Trigonal Pd3CuAu2In6 from first principles

This crystal was derived from PdAuIn2 (P-3m1; itself a constructed crystal) by replacing 33.3% of the Au by Cu in an ordered pattern.

Method
Our DFT code relaxed the cell in r2SCAN, with our DFT code's soft PAW datasets, plane waves to 500 eV, Gaussian smearing of 0.1 eV. A copy was also relaxed with the hybrid HSE06 (our DFT code) and PBEsol (our DFT code).

Computing times, on virtual CPUs of a shared AMD EPYC server
Method | k-points | One run
r2SCAN (our DFT code) | 5×5×5 | 1.7 min on 1 CPU
PBEsol (our DFT code) | 5×5×5 | 61 s on 1 CPU
TM (VASP) | 5×5×5 | not given
r2SCAN+D3(BJ)+SOC (our DFT code) | 5×5×5 | 73 s on 4 CPUs
HSE06 (our DFT code) | 5×5×5 | 1.8 min on 8 CPUs
One run is the wall time to compute the 12-atom cell from scratch, at fixed geometry with those k-points, plus any analysis of its bands, orbitals and charges, which differs between methods.

HSE06 tends to make a metal's bands too wide and its moments too large, so a GGA is often nearer to measurement. The density of states is a broadened average over interpolated bands, and can be 20% or more from the value at the Fermi level itself.

Structure
The crystal is trigonal (R-3). Its primitive cell in extended XYZ format, in Å:
12
Lattice="2.106 3.6476 -5.4028 2.106 -3.6476 -5.4028 -4.2119 0 -5.4028" pbc="T T T"
Pd 0 0 -16.14
Pd 0 0 -5.403
Pd 0 0 -10.874
In 2.137 -1.197 -9.502
In -0.032 2.449 -9.502
In -2.105 -1.253 -9.502
In 2.138 1.198 -6.706
In -0.031 -2.451 -6.706
In -2.107 1.253 -6.706
Cu 0 0 -13.507
Au 0 0 -2.682
Au 0 0 -8.123

Properties
Property | r2SCAN | HSE06 | PBEsol
Formation energy (eV/atom) | −0.349 | −0.384 | −0.291
Volume per atom (Å³) | 20.75 | 20.95 | 20.34
Bulk modulus (GPa) | n/a | n/a | 98
Density of states within 0.4 eV of E_F (states/eV per atom) | 0.40 | 0.35 | 0.41

It has no band gap in r2SCAN. It has none in HSE06 either. The machine-learned potential MACE-MPA-0 disagrees on the bulk modulus, giving 71 GPa.

Stability
At 0 K, r2SCAN finds no imaginary vibration at the zone centre. Its r2SCAN energy of mixing from PdAuIn2 and PdCuIn2 in the P-3m1 structure is +8 meV/atom.